Relaxed crystal structures

PdS2Cl6 (P-1), relaxed in rev-vdW-DF2:
{"group": "P-1", "cell": {"a": 4.35, "b": 6.69, "c": 8.175, "alpha": 104.18, "beta": 97.97, "gamma": 93.7}, "sites": [["Pd", "1a", 0, 0, 0], ["S", "2i", 0.3183, 0.2401, 0.2164], ["Cl", "2i", 0.086, 0.5006, 0.2179], ["Cl", "2i", 0.2614, 0.1932, 0.4492], ["Cl", "2i", 0.3122, 0.1407, 0.8384]]}

PdSnS (Pca21), relaxed in rev-vdW-DF2:
{"group": "Pca2_1", "cell": {"a": 6.19, "b": 6.178, "c": 6.164}, "sites": [["Pd", "4a", 0.9911, 0.2681, 0], ["Sn", "4a", 0.6154, 0.8648, 0.6113], ["S", "4a", 0.3766, 0.629, 0.3745]]}

Pb4PdS4 (R3m), relaxed in rev-vdW-DF2:
{"group": "R3m", "cell": {"a": 4.231, "c": 44.809}, "sites": [["Pb", "3a", 0, 0, 0], ["Pb", "3a", 0, 0, 0.7656], ["Pb", "3a", 0, 0, 0.5119], ["Pb", "3a", 0, 0, 0.2563], ["Pd", "3a", 0, 0, 0.0624], ["S", "3a", 0, 0, 0.3887], ["S", "3a", 0, 0, 0.1448], ["S", "3a", 0, 0, 0.8895], ["S", "3a", 0, 0, 0.6342]]}

Na2PdTeS (Cm), relaxed in rev-vdW-DF2:
{"group": "Cm", "cell": {"a": 10.952, "b": 3.766, "c": 6.106, "beta": 104.93}, "sites": [["Pd", "2a", 0, 0, 0], ["Te", "2a", 0.631, 0, 0.2548], ["S", "2a", 0.3881, 0, 0.79], ["Na", "2a", 0.6864, 0, 0.781], ["Na", "2a", 0.3675, 0, 0.3178]]}

Rb2PdTeS (Imm2), relaxed in rev-vdW-DF2:
{"group": "Imm2", "cell": {"a": 3.847, "b": 10.32, "c": 7.675}, "sites": [["Pd", "2a", 0, 0, 0], ["S", "2b", 0.5, 0, 0.8043], ["Te", "2b", 0.5, 0, 0.2342], ["Rb", "4d", 0.5, 0.3097, 0.0503]]}

Na6Pd3TeS5 (Cm), relaxed in rev-vdW-DF2:
{"group": "Cm", "cell": {"a": 13.655, "b": 3.652, "c": 13.166, "beta": 97.19}, "sites": [["Pd", "2a", 0, 0, 0], ["Pd", "2a", 0.3549, 0, 0.3388], ["Pd", "2a", 0.6859, 0, 0.6602], ["Te", "2a", 0.6354, 0, 0.0002], ["S", "2a", 0.3867, 0, 0.0021], ["S", "2a", 0.968, 0, 0.337], ["S", "2a", 0.7421, 0, 0.3397], ["S", "2a", 0.2993, 0, 0.6565], ["S", "2a", 0.0734, 0, 0.665], ["Na", "2a", 0.5556, 0, 0.2083], ["Na", "2a", 0.4784, 0, 0.7978], ["Na", "2a", 0.8282, 0, 0.1468], ["Na", "2a", 0.8921, 0, 0.532], ["Na", "2a", 0.1512, 0, 0.4675], ["Na", "2a", 0.2299, 0, 0.8476]]}

Na8Pd4TeS7 (Cm), relaxed in rev-vdW-DF2:
{"group": "Cm", "cell": {"a": 13.592, "b": 3.638, "c": 17.48, "beta": 97.72}, "sites": [["Pd", "2a", 0, 0, 0], ["Pd", "2a", 0.7299, 0, 0.2562], ["Pd", "2a", 0.4787, 0, 0.4997], ["Pd", "2a", 0.2283, 0, 0.7431], ["Te", "2a", 0.3636, 0, 0], ["S", "2a", 0.6146, 0, 0.0017], ["S", "2a", 0.1156, 0, 0.2548], ["S", "2a", 0.3436, 0, 0.257], ["S", "2a", 0.8647, 0, 0.4985], ["S", "2a", 0.0926, 0, 0.5009], ["S", "2a", 0.6133, 0, 0.7401], ["S", "2a", 0.8428, 0, 0.7469], ["Na", "2a", 0.4961, 0, 0.157], ["Na", "2a", 0.2086, 0, 0.1115], ["Na", "2a", 0.2423, 0, 0.402], ["Na", "2a", 0.9658, 0, 0.3539], ["Na", "2a", 0.9895, 0, 0.6455], ["Na", "2a", 0.7155, 0, 0.5978], ["Na", "2a", 0.7314, 0, 0.8842], ["Na", "2a", 0.4704, 0, 0.8474]]}

Na8Pd4TeS7 (Pm), relaxed in rev-vdW-DF2:
{"group": "Pm", "cell": {"a": 10.571, "b": 3.611, "c": 10.898, "beta": 90.17}, "sites": [["Pd", "1a", 0.123, 0, 0], ["Te", "1b", 0.2249, 0.5, 0.1407], ["S", "1b", 0.0332, 0.5, 0.8862], ["Na", "1b", 0.3267, 0.5, 0.8484], ["Na", "1b", 0.925, 0.5, 0.1347], ["Pd", "1b", 0.6395, 0.5, 0.0108], ["S", "1a", 0.7217, 0, 0.1317], ["S", "1a", 0.5532, 0, 0.895], ["Na", "1a", 0.8263, 0, 0.8435], ["Na", "1a", 0.4586, 0, 0.144], ["Pd", "1a", 0.863, 0, 0.5124], ["S", "1b", 0.7757, 0.5, 0.6271], ["S", "1b", 0.9504, 0.5, 0.3978], ["Na", "1b", 0.6743, 0.5, 0.3562], ["Na", "1b", 0.0643, 0.5, 0.6391], ["Pd", "1b", 0.3669, 0.5, 0.5167], ["S", "1a", 0.2781, 0, 0.6318], ["S", "1a", 0.4542, 0, 0.4023], ["Na", "1a", 0.1649, 0, 0.3801], ["Na", "1a", 0.5694, 0, 0.639]]}

Na8Pd4TeS7 (P1), relaxed in rev-vdW-DF2:
{"group": "P1", "cell": {"a": 7.246, "b": 5.561, "c": 10.915, "alpha": 90.4, "beta": 90.21, "gamma": 71.01}, "sites": [["Pd", "1a", 0.9275, 0.262, 0.005], ["Pd", "1a", 0.4393, 0.2691, 0.0043], ["Te", "1a", 0.1344, 0.4579, 0.1446], ["S", "1a", 0.6425, 0.4375, 0.1245], ["S", "1a", 0.2261, 0.0963, 0.8944], ["S", "1a", 0.7272, 0.0819, 0.8849], ["Na", "1a", 0.0837, 0.6589, 0.8451], ["Na", "1a", 0.5887, 0.6513, 0.847], ["Na", "1a", 0.3073, 0.8736, 0.1373], ["Na", "1a", 0.7592, 0.893, 0.1377], ["Pd", "1a", 0.0676, 0.7278, 0.5128], ["Pd", "1a", 0.5674, 0.7282, 0.5147], ["S", "1a", 0.3599, 0.5565, 0.6294], ["S", "1a", 0.8634, 0.5508, 0.6278], ["S", "1a", 0.2755, 0.9014, 0.4], ["S", "1a", 0.7722, 0.8993, 0.398], ["Na", "1a", 0.4239, 0.3365, 0.3707], ["Na", "1a", 0.9057, 0.3313, 0.3675], ["Na", "1a", 0.2171, 0.1328, 0.6406], ["Na", "1a", 0.717, 0.1331, 0.6365]]}
